Relaxed surfaces of Cu3In3Ga2P2S6 (Cm)

Miller indices refer to the conventional cell with roughly a = 11.0 Å, b = 15.5 Å, c = 9.5 Å, beta = 125.3°. A slab's termination, or an adsorbate's site, needn't be the most stable one. Unless it was free, the lattice is the bulk crystal's, which may come from another functional.

A (110) slab (12 Cu, 8 Ga, 12 In, 8 P and 24 S atoms), relaxed in r2SCAN+rVV10 with the first 32 atoms held:
64
Lattice="9.5135 0 0 -3.1861 8.9693 0 0 0 28.2186" pbc="T T F"
S 2.428 3.453 11.073
Ga 7.928 1.156 11.235
Cu 4.745 3.312 11.185
Cu 1.546 5.59 11.234
S 5.631 1.172 11.347
S -0.761 5.705 11.318
Ga -1.558 7.864 11.269
P 5.597 7.937 11.287
In 1.528 2.178 13.003
S 5.673 4.417 12.994
S 8.565 2.254 13.149
Cu -1.536 4.495 13.129
S 2.232 6.708 13.138
Cu 1.576 8.921 13.115
S -0.733 8.838 13.174
In 4.718 6.691 13.271
S 5.653 1.03 14.948
P 2.316 3.433 15.01
S -0.733 5.655 14.961
Cu 7.959 1.074 15.058
In 4.829 3.353 15.053
Ga 1.564 5.649 15.066
Cu -1.581 7.799 15.056
S 5.625 7.892 15.241
S 8.611 2.081 17.037
P 2.415 6.674 17.042
S -0.886 8.809 17.009
In 4.768 0.071 17.055
In 1.561 2.192 17.062
In -1.435 4.505 17.055
P 5.578 4.551 17.148
Ga 4.783 6.761 17.059
P 5.312 7.837 6.838
S -0.708 5.59 7.104
S 5.647 1.22 7.204
S 2.341 3.259 7.314
In -1.828 7.723 7.545
Ga 7.814 0.878 7.689
Cu 1.369 5.201 7.831
Cu 4.488 3.019 7.858
In 4.751 6.782 9.143
Ga 1.649 2.333 9.208
In -1.567 4.587 9.221
In 4.868 0.037 9.262
P -0.728 2.22 9.31
S 5.478 4.421 9.278
S 2.292 6.609 9.308
P 2.376 0.097 9.386
S 5.656 7.993 18.842
Ga 1.609 5.598 19.021
S 5.621 1.211 19.102
Cu 7.996 1.246 19.112
P 2.439 3.388 19.135
Ga 4.804 3.356 19.063
S -0.682 5.679 19.112
Cu -1.448 7.935 19.081
Cu 1.216 8.769 20.33
Cu 7.898 4.071 20.352
In 4.613 6.468 20.434
In 1.268 1.748 20.687
S 5.706 4.358 20.935
S 2.249 6.802 20.878
S -0.821 8.648 21.145
S 8.471 2.108 21.159

A (110) slab (12 Cu, 8 Ga, 12 In, 8 P and 24 S atoms), relaxed in r2SCAN+rVV10 with the first 31 atoms held:
64
Lattice="9.5135 0 0 -3.1861 8.9693 0 0 0 28.2481" pbc="T T F"
In 4.886 0.029 11.23
P -0.778 2.198 11.218
Ga 1.591 2.284 11.235
S 5.435 4.332 11.185
In -1.611 4.564 11.231
S 2.233 6.574 11.213
In 4.696 6.685 11.238
P 2.386 0.074 11.324
S 2.428 3.453 13.027
Cu 4.745 3.312 13.138
Ga 7.928 1.156 13.188
Cu 1.546 5.59 13.187
Ga -1.558 7.864 13.222
P 5.597 7.937 13.24
S 5.631 1.172 13.301
S -0.761 5.705 13.271
S 5.673 4.417 14.948
In 1.528 2.178 14.957
S 8.565 2.254 15.102
Cu -1.536 4.495 15.082
S 2.232 6.708 15.092
S -0.733 8.838 15.128
Cu 1.576 8.921 15.069
In 4.718 6.691 15.225
S 5.653 1.03 16.901
S -0.733 5.655 16.915
Cu 7.959 1.074 17.012
P 2.316 3.433 16.963
In 4.829 3.353 17.006
Ga 1.564 5.649 17.02
Cu -1.581 7.799 17.01
S 5.437 4.178 7.056
S 2.006 6.6 7.104
S 2.557 0.018 7.152
S 8.521 2.264 7.342
In 4.311 6.219 7.574
In 1.389 2.047 7.766
Cu 7.47 4.217 7.877
Cu 1.495 8.603 7.866
Cu 4.857 3.455 9.127
S -0.725 5.525 9.118
P 5.436 7.877 9.12
Ga 7.881 1.132 9.241
S 5.59 1.211 9.16
Cu 1.636 5.677 9.151
In -1.55 7.844 9.182
S 2.469 3.469 9.43
S 5.628 7.895 17.187
S 8.648 2.129 18.945
P 2.47 6.691 18.948
S -0.872 8.866 18.938
In 4.775 0.068 19.026
In -1.434 4.534 19.042
In 1.597 2.254 19.121
P 5.578 4.599 19.088
Ga 4.838 6.842 19.094
Cu 7.669 0.771 20.433
Cu -1.831 7.492 20.436
Ga 4.537 3.207 20.599
Ga 1.555 5.326 20.571
S 5.524 7.83 20.959
S 5.57 1.262 21.074
S -0.605 5.704 21.087
P 2.366 3.322 21.346

A (11-1) slab (12 Cu, 8 Ga, 12 In, 8 P and 24 S atoms), relaxed in r2SCAN+rVV10 with the first 32 atoms held:
64
Lattice="9.5135 0 0 3.1923 8.9737 0 0 0 28.2067" pbc="T T F"
Ga 1.628 1.19 11.218
P 8.783 1.242 11.164
Cu 4.763 3.317 11.223
S 5.653 5.444 11.202
Cu 7.959 5.562 11.22
S 2.454 3.327 11.324
S 8.611 7.779 11.334
In 11.075 7.856 11.25
S 2.425 0.156 13.114
In 4.768 6.792 13.085
Cu 4.733 0.025 13.172
S 5.418 2.234 13.152
In 7.904 2.34 13.233
Cu 1.606 4.441 13.164
S 8.811 4.647 13.176
S 11.814 6.636 13.263
S 8.806 7.794 14.944
S 2.453 3.289 14.975
Ga 4.75 3.376 15.032
S 8.859 0.966 15.067
Cu 1.65 1.122 15.066
P 5.601 5.601 15.13
Ga 7.969 5.658 15.063
Cu 11.124 7.82 15.121
P 5.502 2.222 16.925
S 2.238 0.021 17.019
In 8.015 2.219 17.016
In 1.751 4.529 17.015
P 8.764 4.633 17.023
Ga 4.793 6.788 17.015
In 7.907 8.831 17.012
S 2.496 6.894 17.057
P 8.594 1.309 7.099
S 5.671 5.474 7.064
S 2.466 3.209 7.172
S 8.82 7.782 7.188
Ga 1.306 1.358 7.71
Ga 10.974 8.202 7.688
Cu 4.609 3.635 7.781
Cu 7.75 5.882 7.776
In 4.927 6.556 9.087
P 2.394 6.695 9.147
In 4.858 0.03 9.229
Ga 7.949 2.272 9.19
In 1.56 4.346 9.207
P 2.36 0.048 9.282
S 5.652 2.364 9.326
S 8.607 4.473 9.305
S 8.871 0.925 18.988
Ga 7.977 5.719 18.988
P 5.618 5.766 18.977
Cu 1.719 0.97 19.098
S 2.273 3.281 19.103
In 4.733 3.389 19.06
Cu 11.255 7.658 19.127
S 8.885 7.822 19.068
Cu 10.999 4.963 20.347
Cu 4.508 0.22 20.368
In 7.826 2.518 20.51
In 4.471 7.305 20.63
S 8.794 4.714 20.888
S 5.506 2.139 21.082
S 2.459 0.338 21.157
S 11.708 6.85 21.204

A (001) slab (12 Cu, 8 Ga, 12 In, 8 P and 24 S atoms), relaxed in r2SCAN+rVV10 with the first 31 atoms held:
64
Lattice="9.5135 0 0 -3.135 8.9821 0 0 0 28.1947" pbc="T T F"
In 4.886 0 11.233
Ga 1.628 2.292 11.247
S 5.418 4.489 11.182
In -1.61 4.613 11.233
S 2.453 6.595 11.182
Ga 4.75 6.689 11.228
P 2.386 0.059 11.319
P -0.73 2.272 11.319
S 2.454 3.455 13.044
Cu 4.763 3.363 13.086
Cu 1.606 5.605 13.086
P 5.601 7.887 13.105
Ga 7.928 1.132 13.188
Ga -1.544 7.858 13.188
S 5.631 1.221 13.258
S -0.703 5.719 13.258
S 5.653 4.41 14.936
S 2.3 6.791 14.936
Cu 4.745 0.01 15.03
In 1.528 2.152 14.957
Cu -1.554 4.484 15.03
S 8.565 2.24 15.096
S -0.707 8.825 15.096
In 4.768 6.714 15.16
S 5.673 1.024 16.891
S -0.902 5.693 16.891
Cu 7.978 1.102 17.027
P 2.316 3.262 17.048
In 4.829 3.339 17
In 1.561 5.659 17
Cu -1.589 7.895 17.027
S 8.641 2.332 7.13
S 5.529 4.133 7.082
S 2.08 6.582 7.082
S -0.646 8.927 7.13
In 4.359 6.138 7.63
In 1.459 2.055 7.715
Cu 7.592 4.218 7.84
Cu 1.481 8.558 7.84
S 5.417 1.217 9.135
S -0.636 5.516 9.135
In 7.878 1.151 9.197
Cu 4.828 3.505 9.156
Cu 1.718 5.714 9.156
P 5.481 7.719 9.241
In -1.51 7.817 9.197
S 2.466 3.473 9.43
S 5.62 7.914 17.157
S 2.268 0.031 18.911
S -0.718 2.151 18.911
In 4.741 0.122 19.029
Ga 1.578 2.221 19.039
In -1.447 4.516 19.029
P 5.567 4.61 19.08
P 2.518 6.776 19.08
Ga 4.885 6.879 19.099
Cu 7.733 0.833 20.377
Cu -1.762 7.576 20.377
Ga 4.492 3.186 20.529
Ga 1.528 5.291 20.529
S 5.604 7.891 20.935
S 5.628 1.314 21.035
S -0.614 5.747 21.035
P 2.266 3.191 21.113
